Relaxed point defects in Mn3Fe2Ge3 (P63/mcm)

Each is one defect in a periodic cell, named by the atoms that it adds and removes. Nearby atoms may have rearranged, and its site needn't be the most stable one. Unless it was free, the lattice is the bulk crystal's, which may come from another functional.

One interstitial H atom (Fe12Ge18HMn18, net moment 88.2 μB), relaxed in r2SCAN with the lattice free:
49
Lattice="3.5985 -6.2327 -4.8952 -7.197 0 -4.8953 0 0 -14.6857" pbc="T T T"
Mn -2.764 -4.73 -20.804
Fe -0.036 -4.156 -19.582
Fe -3.632 -2.08 -19.582
Mn 2.692 -4.73 -18.36
Ge -2.215 -3.778 -18.356
Mn -5.493 -0.004 -18.36
Fe -0.036 -4.159 -17.134
Fe -3.634 -2.082 -17.134
Mn -2.762 -4.726 -15.902
Ge 2.145 -3.781 -15.908
Ge -1.455 -2.462 -15.913
Ge -4.397 -0.004 -15.908
Fe -0.039 -4.161 -14.687
Fe -3.634 -2.085 -14.687
Mn 2.687 -4.721 -13.458
Ge -2.209 -3.768 -13.454
Ge 1.382 -2.46 -13.465
Mn -0.906 -1.511 -13.464
Mn -5.482 -0.004 -13.458
Ge -2.872 -0.004 -13.465
Fe -0.036 -4.159 -12.239
Fe -3.635 -2.082 -12.239
Mn -2.759 -4.721 -11.02
Ge 2.137 -3.768 -11.024
Ge -1.454 -2.46 -11.013
Mn 0.834 -1.511 -11.014
Ge -4.382 -0.004 -11.024
Mn -1.776 -0.004 -11.014
Fe -0.033 -4.161 -9.791
Fe -3.637 -2.08 -9.791
Mn 2.691 -4.726 -8.576
Ge -2.217 -3.781 -8.57
Ge 1.383 -2.462 -8.565
Mn -0.911 -1.52 -8.563
Mn -5.489 -0.004 -8.576
Ge -2.875 -0.004 -8.565
Fe -0.036 -4.159 -7.344
Fe -3.634 -2.081 -7.344
Ge 2.143 -3.778 -6.122
Ge -1.461 -2.472 -6.129
Mn 0.836 -1.514 -6.111
Ge -4.394 -0.004 -6.122
Mn -1.78 -0.004 -6.111
H -0.036 -0.004 -4.896
Ge 1.389 -2.472 -3.663
Mn -0.908 -1.514 -3.681
Ge -2.886 -0.004 -3.663
Mn 0.839 -1.52 -1.23
Mn -1.787 -0.004 -1.23

One interstitial N atom (Fe16Ge24Mn24N, net moment 114.8 μB), relaxed in r2SCAN with the lattice free:
65
Lattice="-3.5927 6.2227 -4.89 -10.7672 -6.2164 0 14.3488 24.8787 0.0004" pbc="T T T"
Ge -9.379 3.779 -3.676
Mn -4.468 4.703 -3.68
Ge -6.434 6.213 -3.691
Mn -1.867 6.204 -3.68
Mn -4.461 7.694 -3.683
Ge -2.192 8.661 -3.691
Ge -5.762 9.947 -3.703
Mn -0.904 10.936 -3.686
Ge -2.878 12.441 -3.673
Mn 1.72 12.451 -3.686
Mn -0.885 13.933 -3.677
Ge 1.403 14.913 -3.673
Ge -2.191 16.195 -3.667
Ge 0.683 18.656 -3.717
Ge 5.008 21.153 -3.717
Ge 1.4 22.407 -3.693
Mn 6.306 23.401 -3.676
Ge 4.323 24.879 -3.658
Mn 8.854 24.872 -3.676
Mn 6.272 26.402 -3.676
Ge 8.565 27.328 -3.658
Mn 2.72 17.194 -3.629
Mn 5.255 18.658 -3.629
Mn 2.72 20.122 -3.643
Fe -7.2 4.143 -2.452
Fe -0.017 8.29 -2.452
Fe -3.621 10.366 -2.453
Fe 3.571 14.518 -2.453
Fe -0.009 16.591 -2.452
N 3.566 18.656 -2.452
Fe 7.142 20.72 -2.452
Fe 3.561 22.793 -2.451
Fe 10.753 26.945 -2.451
Mn 4.413 17.189 -1.262
Mn 1.877 18.653 -1.275
Mn 4.413 20.117 -1.275
Ge -8.62 -2.48 -1.232
Mn -6.331 -1.5 -1.227
Mn -8.936 -0.018 -1.219
Ge -4.338 -0.008 -1.232
Mn -6.312 1.497 -1.219
Ge -1.454 2.486 -1.202
Ge -5.024 3.771 -1.213
Mn -2.755 4.739 -1.222
Mn -5.349 6.228 -1.225
Ge -0.783 6.22 -1.213
Mn -2.748 7.73 -1.225
Ge 2.163 8.653 -1.229
Ge -1.433 9.983 -1.246
Mn 0.861 10.909 -1.229
Mn -1.721 12.439 -1.229
Ge 2.809 12.432 -1.246
Mn 0.826 13.91 -1.229
Ge 5.732 14.904 -1.211
Ge 2.125 16.158 -1.187
Ge 6.45 18.655 -1.187
Ge 9.324 21.116 -1.238
Fe -7.182 -4.14 -0.001
Fe -3.62 -2.083 -0.001
Fe -3.62 2.061 -0.007
Fe -0.003 4.149 -0.007
Fe -0.004 8.293 -0.013
Fe 3.558 10.35 -0.013
Fe 3.558 14.503 -0.007
Fe 7.167 16.586 -0.007

One interstitial B atom (BFe16Ge24Mn24, net moment 114.4 μB), relaxed in r2SCAN with the lattice free:
65
Lattice="-3.5946 6.226 4.8923 -10.7635 -6.2143 0 28.7169 -0.0244 0.0017" pbc="T T T"
B 10.782 -6.223 0.005
Fe 14.355 -4.16 0.005
Fe 0.008 -4.141 0.004
Fe 7.205 -4.149 0.003
Fe 21.553 -4.144 0.006
Fe 3.602 -2.066 0.004
Fe 10.774 -2.088 0.003
Fe 17.972 -2.072 0.005
Fe 25.122 -2.083 0.006
Ge -2.165 -3.763 1.239
Ge 5.016 -3.764 1.222
Ge -9.336 -3.735 1.23
Ge 8.61 -2.462 1.248
Ge 15.785 -2.46 1.222
Ge -5.749 -2.449 1.25
Ge 1.419 -2.436 1.227
Mn -0.87 -1.49 1.23
Mn 6.323 -1.508 1.221
Mn 13.504 -1.498 1.226
Mn 20.684 -1.497 1.22
Ge -2.841 0.015 1.23
Mn 1.745 0.02 1.23
Ge 4.36 0.005 1.239
Mn 8.928 -0.004 1.221
Ge 11.535 -0.001 1.222
Mn 16.092 -0.004 1.226
Mn 23.264 -0.007 1.22
Mn -0.863 1.518 1.229
Mn 6.313 1.517 1.216
Mn 13.488 1.518 1.229
Mn 20.683 1.485 1.218
Ge 12.204 -3.754 1.252
Ge 18.696 -0.006 1.252
Fe 3.587 -2.073 2.447
Fe 10.785 2.083 2.447
Fe -10.77 -2.064 2.454
Fe -3.567 -2.055 2.45
Fe 10.787 -2.07 2.451
Fe -3.571 2.092 2.454
Fe 3.583 2.073 2.45
Fe 17.946 2.064 2.451
Ge 10.037 0 3.65
Ge 16.528 3.748 3.65
Mn -6.297 -1.499 3.684
Mn 0.879 -1.499 3.672
Mn 8.05 -1.491 3.684
Mn 15.244 -1.523 3.673
Mn -8.912 0.023 3.679
Ge -4.345 0.014 3.661
Mn -1.729 -0.002 3.67
Ge 2.856 0.004 3.67
Mn 5.468 0.001 3.682
Mn 12.64 -0.002 3.676
Ge 17.198 -0.005 3.68
Mn -6.307 1.526 3.679
Mn 0.886 1.508 3.67
Mn 8.048 1.491 3.682
Mn 15.228 1.492 3.676
Ge -1.404 2.454 3.673
Ge 5.764 2.467 3.651
Ge 12.947 2.454 3.68
Ge 20.122 2.456 3.654
Ge 2.18 3.781 3.661
Ge 9.352 3.754 3.67
Ge 23.716 3.758 3.68

One interstitial C atom (CFe16Ge24Mn24, net moment 114 μB), relaxed in r2SCAN with the lattice free:
65
Lattice="-3.5912 6.2201 4.8851 -10.7633 -6.2142 0 28.7095 -0.0128 0.0014" pbc="T T T"
Mn -0.837 -1.449 1.146
Mn 1.672 0 1.146
Ge 5.006 -3.78 1.222
Ge 12.182 -3.774 1.187
Ge -9.328 -3.729 1.235
Ge -2.158 -3.74 1.199
Ge -5.755 -2.461 1.191
Ge 1.433 -2.483 1.226
Ge 15.783 -2.482 1.228
Ge 8.587 -2.446 1.2
Mn 6.296 -1.503 1.208
Mn 13.497 -1.522 1.197
Mn 20.68 -1.494 1.199
Ge -2.871 -0.001 1.235
Ge 4.316 -0.002 1.199
Mn 8.916 0.01 1.208
Ge 11.533 -0.012 1.222
Mn 16.095 -0.021 1.197
Ge 18.703 -0.01 1.187
Mn 23.242 -0.015 1.199
Mn -0.837 1.448 1.153
Mn 6.316 1.488 1.201
Mn 13.493 1.484 1.195
Mn 20.654 1.509 1.201
Fe -3.599 -2.083 2.425
Fe 3.601 -2.071 2.42
Fe 10.754 -2.086 2.416
Fe 17.956 -2.077 2.421
Fe 3.602 2.074 2.425
Fe 10.756 2.06 2.42
Fe 17.955 2.071 2.416
Fe 25.109 2.053 2.421
Mn -6.298 -1.521 3.64
Mn 0.863 -1.496 3.646
Mn 8.041 -1.5 3.64
Mn -8.886 0.003 3.642
Mn -1.739 0.01 3.644
Ge 2.824 0 3.618
Mn 5.44 -0.022 3.633
Ge 10.04 -0.01 3.642
Ge 17.227 -0.011 3.606
Mn -6.324 1.482 3.642
Mn 0.86 1.51 3.644
Mn 8.061 1.491 3.633
Ge 5.769 2.435 3.64
Ge 20.112 2.45 3.65
Ge -1.427 2.471 3.613
Ge 12.924 2.471 3.615
Ge 16.514 3.728 3.642
Ge 23.685 3.718 3.606
Ge 9.35 3.768 3.618
Mn 15.193 -1.459 3.687
Ge -4.346 -0.002 3.654
Mn 12.684 -0.012 3.694
Mn 15.193 1.437 3.694
Ge 2.174 3.762 3.654
C 14.356 -0.009 4.864
Fe -3.581 2.08 4.864
Fe 3.587 2.068 4.863
Fe 10.777 2.067 4.862
Fe 17.93 2.054 4.864
Fe -0.012 4.141 4.864
Fe 7.178 4.141 4.863
Fe 14.347 4.128 4.862
Fe 21.545 4.141 4.864

One interstitial He atom (Fe16Ge24HeMn24, net moment 118.2 μB), relaxed in r2SCAN with the lattice free:
65
Lattice="-3.6147 6.2609 4.9177 -10.8236 -6.249 0 28.8771 -0.0244 0.0014" pbc="T T T"
Ge -5.799 -2.39 1.144
Mn 2.737 -4.677 1.219
Ge -9.375 -3.771 1.238
Ge -2.172 -3.816 1.203
Ge 5.028 -3.846 1.225
Ge 12.287 -3.762 1.165
Ge 15.899 -2.479 1.224
Ge 1.439 -2.43 1.235
Ge 8.655 -2.43 1.21
Mn -0.869 -1.523 1.228
Mn 13.622 -1.52 1.214
Mn 20.781 -1.506 1.237
Ge -2.816 0.016 1.238
Mn 1.808 0.022 1.228
Ge 4.445 0.004 1.203
Ge 11.695 0.003 1.225
Mn 16.207 -0.028 1.214
Ge 18.816 0.007 1.165
Mn 23.439 0.029 1.237
Mn -0.847 1.531 1.221
Mn 20.801 1.528 1.249
Mn 6.277 -1.688 1.351
Mn 9.201 0.001 1.351
Mn 6.27 1.7 1.357
Fe 3.652 -2.078 2.449
Fe 10.851 2.078 2.449
Fe -3.606 -2.085 2.454
Fe 10.864 -2.079 2.455
Fe 18.083 -2.076 2.46
Fe 3.663 2.112 2.454
Fe 18.07 2.081 2.455
Fe 25.282 2.08 2.46
Mn -6.214 -1.673 3.551
Mn -9.144 0.026 3.557
Mn -6.22 1.714 3.557
Mn -13.503 -1.545 3.688
Mn 0.905 -1.504 3.687
Mn 8.133 -1.526 3.66
Ge -4.388 0.023 3.705
Mn -1.751 0.004 3.68
Ge 2.873 0.011 3.67
Mn 5.495 -0.026 3.672
Ge 10.118 -0.005 3.744
Mn 12.727 0.03 3.695
Ge 17.239 -0.001 3.685
Mn 8.153 1.509 3.672
Mn 15.312 1.522 3.695
Mn 0.926 1.55 3.68
Ge 20.279 2.433 3.699
Ge -1.382 2.457 3.672
Ge 13.035 2.482 3.685
Ge 2.229 3.843 3.705
Ge 9.432 3.798 3.67
Ge 16.647 3.765 3.744
Ge 23.906 3.848 3.685
Ge 5.856 2.417 3.764
He -7.191 0.019 4.914
Fe -10.806 2.086 4.914
Fe -3.57 2.109 4.913
Fe 3.616 2.104 4.911
Fe 10.866 2.096 4.913
Fe -7.173 4.183 4.914
Fe 0.013 4.178 4.913
Fe 7.248 4.201 4.911
Fe 14.453 4.167 4.913

One interstitial Cl atom (ClFe16Ge24Mn24, net moment 118.7 μB), relaxed in r2SCAN with the lattice free:
65
Lattice="-3.6287 6.2851 4.9415 -10.8631 -6.2718 0 28.9824 -0.0244 -0.0037" pbc="T T T"
Mn 2.604 -4.583 1.059
Mn 13.463 -1.765 1.068
Mn 16.459 -0.035 1.068
Ge 12.224 -3.916 1.241
Ge -2.224 -3.829 1.215
Ge 5.054 -3.801 1.195
Ge -5.84 -2.502 1.238
Ge 8.636 -2.488 1.226
Ge 15.911 -2.545 1.182
Mn 20.864 -1.571 1.235
Mn -0.947 -1.528 1.22
Mn 6.347 -1.52 1.225
Mn 23.454 -0.075 1.235
Mn 1.733 0.019 1.22
Ge 4.364 -0.025 1.215
Mn 8.943 -0.022 1.225
Ge 11.564 -0.042 1.195
Ge 18.941 -0.038 1.241
Mn -0.889 1.466 1.208
Mn 6.327 1.511 1.238
Mn 20.795 1.539 1.229
Ge -9.461 -3.785 1.31
Ge 1.362 -2.432 1.336
Ge -2.919 -0.007 1.31
Fe 3.622 -2.154 2.464
Fe -3.665 -2.121 2.467
Fe 10.846 -2.121 2.465
Fe 18.069 -2.09 2.466
Cl 14.461 -0.034 2.465
Fe 10.853 2.022 2.464
Fe 3.606 2.077 2.467
Fe 18.077 2.053 2.465
Fe 25.301 2.085 2.466
Ge 2.859 -0.037 3.623
Ge -1.421 2.388 3.597
Ge 9.402 3.741 3.623
Mn -6.387 -1.555 3.696
Mn 0.829 -1.51 3.725
Mn -1.792 -0.063 3.714
Mn -9.002 -0.022 3.708
Ge -4.424 -0.019 3.718
Mn 5.469 0.007 3.695
Ge 9.982 -0.031 3.689
Ge 17.359 -0.026 3.735
Mn -6.406 1.476 3.708
Mn 0.887 1.484 3.714
Mn 8.059 1.502 3.695
Ge 20.287 2.419 3.704
Ge 5.78 2.458 3.695
Ge 13.012 2.476 3.747
Ge 23.869 3.732 3.735
Ge 2.164 3.785 3.718
Ge 16.698 3.847 3.689
Mn 18.99 4.665 3.701
Mn 12.464 -0.033 3.862
Mn 15.459 1.696 3.862
Mn -2.663 4.539 3.874
Fe 10.795 2.039 4.936
Fe -3.617 2.097 4.937
Fe 3.612 2.052 4.935
Fe 18.078 2.084 4.936
Fe -0.071 4.144 4.937
Fe 7.217 4.133 4.935
Fe 14.5 4.178 4.936
Fe 21.682 4.165 4.936

One interstitial F atom (FFe16Ge24Mn24, net moment 118.6 μB), relaxed in r2SCAN with the lattice free:
65
Lattice="-3.6125 6.257 -4.9148 -10.8219 -6.248 0 14.4186 25.0103 0.0002" pbc="T T T"
Mn -5.363 12.507 -3.781
Mn 2.643 17.129 -3.781
Mn 2.645 20.378 -3.785
Ge -9.418 3.783 -3.691
Mn -4.52 4.749 -3.704
Ge -6.491 6.259 -3.651
Mn -1.882 6.272 -3.704
Mn -4.498 7.757 -3.708
Ge -2.204 8.734 -3.651
Ge -5.808 10.027 -3.717
Mn -0.879 10.986 -3.689
Ge -2.822 12.506 -3.693
Mn 1.719 12.485 -3.689
Mn -0.917 14.05 -3.693
Ge 1.374 14.928 -3.693
Ge -2.219 16.306 -3.697
Ge 0.72 18.753 -3.711
Ge 5.014 21.232 -3.711
Mn 6.309 23.501 -3.694
Ge 4.34 25.011 -3.703
Mn 8.93 25.014 -3.694
Mn 6.308 26.528 -3.689
Ge 8.607 27.474 -3.703
Ge 1.373 22.581 -3.643
Fe -7.244 4.163 -2.465
Fe -0.012 8.338 -2.465
Fe -3.64 10.442 -2.464
Fe 3.57 14.605 -2.464
Fe -0.024 16.674 -2.465
F 3.581 18.756 -2.465
Fe 7.187 20.837 -2.465
Fe 3.593 22.906 -2.466
Fe 10.803 27.069 -2.466
Ge -5.052 3.767 -1.278
Ge -0.765 6.242 -1.278
Ge 5.79 14.93 -1.287
Ge -8.63 -2.427 -1.237
Mn -6.34 -1.549 -1.237
Mn -8.975 0.016 -1.241
Ge -4.434 -0.004 -1.237
Mn -6.377 1.516 -1.241
Ge -1.448 2.474 -1.212
Mn -2.758 4.744 -1.221
Mn -5.374 6.229 -1.225
Mn -2.736 7.752 -1.225
Ge 2.162 8.718 -1.239
Ge -1.444 10.037 -1.226
Mn 0.854 10.983 -1.24
Mn -1.767 12.497 -1.235
Ge 2.823 12.501 -1.226
Mn 0.854 14.01 -1.235
Ge 2.148 16.28 -1.219
Ge 6.442 18.759 -1.219
Ge 9.381 21.206 -1.232
Mn 4.518 17.133 -1.145
Mn 4.519 20.383 -1.149
Mn 12.525 25.005 -1.149
Fe -7.232 -4.156 -0.006
Fe -3.636 -2.08 -0.006
Fe -3.649 2.067 -0.008
Fe 0.005 4.177 -0.008
Fe -0.008 8.324 -0.009
Fe 3.588 10.4 -0.009
Fe 3.604 14.597 -0.007
Fe 7.171 16.657 -0.007

One interstitial O atom (Fe16Ge24Mn24O, net moment 118.2 μB), relaxed in r2SCAN with the lattice free:
65
Lattice="-3.6072 6.2479 -4.9065 -10.7981 -6.2343 0 14.3817 24.9643 -0.0003" pbc="T T T"
Ge -9.406 3.789 -3.685
Mn -4.5 4.735 -3.694
Ge -6.47 6.246 -3.675
Mn -1.879 6.248 -3.694
Mn -4.487 7.739 -3.693
Ge -2.203 8.709 -3.675
Ge -5.789 9.994 -3.718
Mn -0.895 10.974 -3.69
Mn -5.451 12.489 -3.715
Ge -2.854 12.488 -3.687
Mn 1.713 12.48 -3.69
Mn -0.908 14.007 -3.69
Ge 1.382 14.933 -3.687
Ge -2.214 16.27 -3.684
Mn 2.679 17.183 -3.715
Ge 0.686 18.724 -3.719
Mn 2.677 20.267 -3.715
Ge 5.009 21.22 -3.719
Ge 1.377 22.519 -3.678
Mn 6.302 23.477 -3.689
Ge 4.324 24.97 -3.686
Mn 8.882 24.967 -3.689
Mn 6.281 26.493 -3.686
Ge 8.579 27.427 -3.686
Fe -7.226 4.161 -2.461
Fe -0.019 8.322 -2.461
Fe -3.64 10.418 -2.461
Fe 3.567 14.579 -2.461
Fe -0.019 16.652 -2.461
O 3.568 18.724 -2.461
Fe 7.155 20.795 -2.461
Fe 3.569 22.868 -2.461
Fe 10.776 27.029 -2.461
Ge -8.627 -2.451 -1.235
Mn -6.338 -1.524 -1.232
Mn -8.959 0.003 -1.232
Ge -4.391 -0.005 -1.235
Mn -6.35 1.509 -1.232
Ge -1.456 2.489 -1.204
Ge -5.042 3.774 -1.247
Mn -2.758 4.744 -1.229
Mn -5.366 6.235 -1.228
Ge -0.776 6.237 -1.247
Mn -2.746 7.748 -1.228
Ge 2.16 8.693 -1.237
Ge -1.443 10.02 -1.237
Mn 0.855 10.954 -1.236
Mn -1.746 12.48 -1.233
Ge 2.813 12.478 -1.237
Mn 0.834 13.97 -1.233
Ge 5.759 14.928 -1.244
Ge 2.128 16.228 -1.203
Mn 4.459 17.18 -1.207
Ge 6.45 18.723 -1.203
Mn 4.458 20.264 -1.207
Ge 9.35 21.177 -1.238
Mn 12.587 24.958 -1.207
Fe -7.207 -4.146 -0.003
Fe -3.633 -2.083 -0.003
Fe -3.645 2.063 -0.008
Fe 0.007 4.172 -0.008
Fe -0.005 8.317 -0.012
Fe 3.569 10.381 -0.012
Fe 3.574 14.561 -0.008
Fe 7.17 16.638 -0.008

One interstitial Li atom (Fe16Ge24LiMn24, net moment 116.8 μB), relaxed in r2SCAN with the lattice free:
65
Lattice="-3.6126 6.2573 -4.9148 -10.8165 -6.2449 0 14.4047 25.0095 0.0093" pbc="T T T"
Mn -8.811 6.273 -3.841
Mn -0.993 10.787 -3.841
Mn -1.004 14.268 -3.843
Ge -9.429 3.88 -3.657
Mn -4.438 4.752 -3.681
Mn -1.863 6.239 -3.681
Ge -6.356 6.275 -3.695
Mn -4.512 7.854 -3.692
Ge -2.223 8.661 -3.696
Ge -5.806 10.095 -3.704
Mn -5.424 12.543 -3.698
Mn 2.699 17.233 -3.698
Ge 0.76 18.781 -3.708
Mn 2.725 20.298 -3.69
Ge 5.022 21.241 -3.708
Ge 1.422 22.556 -3.687
Mn 6.288 23.532 -3.703
Mn 8.96 25.074 -3.703
Mn 6.311 26.576 -3.715
Ge -2.758 12.524 -3.645
Ge 1.383 14.915 -3.645
Ge -2.232 16.395 -3.597
Ge 4.332 25.05 -3.62
Ge 8.623 27.527 -3.62
Fe -7.202 4.219 -2.466
Fe -0.019 8.366 -2.466
Fe -3.618 10.44 -2.465
Li 0 12.528 -2.465
Fe 3.618 14.617 -2.465
Fe 0.019 16.691 -2.463
Fe 7.202 20.838 -2.463
Fe 3.589 22.947 -2.46
Fe 10.815 27.119 -2.46
Ge -8.623 -2.47 -1.309
Ge -4.332 0.007 -1.309
Ge 2.232 8.662 -1.333
Ge -1.383 10.142 -1.284
Ge 2.758 12.533 -1.284
Ge 9.429 21.177 -1.272
Mn -6.311 -1.519 -1.214
Mn -8.96 -0.017 -1.227
Mn -6.288 1.525 -1.227
Ge -1.422 2.501 -1.243
Ge -5.022 3.816 -1.221
Mn -2.725 4.759 -1.24
Mn -5.392 6.269 -1.231
Ge -0.76 6.276 -1.221
Mn -2.699 7.823 -1.231
Ge 5.806 14.962 -1.225
Ge 2.223 16.396 -1.234
Mn 4.512 17.203 -1.238
Mn 1.863 18.818 -1.248
Ge 6.356 18.782 -1.234
Mn 4.438 20.305 -1.248
Mn 1.004 10.789 -1.087
Mn 0.993 14.27 -1.088
Mn 8.811 18.784 -1.088
Fe -3.613 2.092 -0.002
Fe 0.028 4.195 -0.002
Fe 0.033 8.376 -0.007
Fe 3.58 10.424 -0.007
Fe 3.584 14.605 -0.013
Fe 7.226 16.707 -0.013
Fe 7.218 20.871 -0.003
Fe 10.799 22.938 -0.003
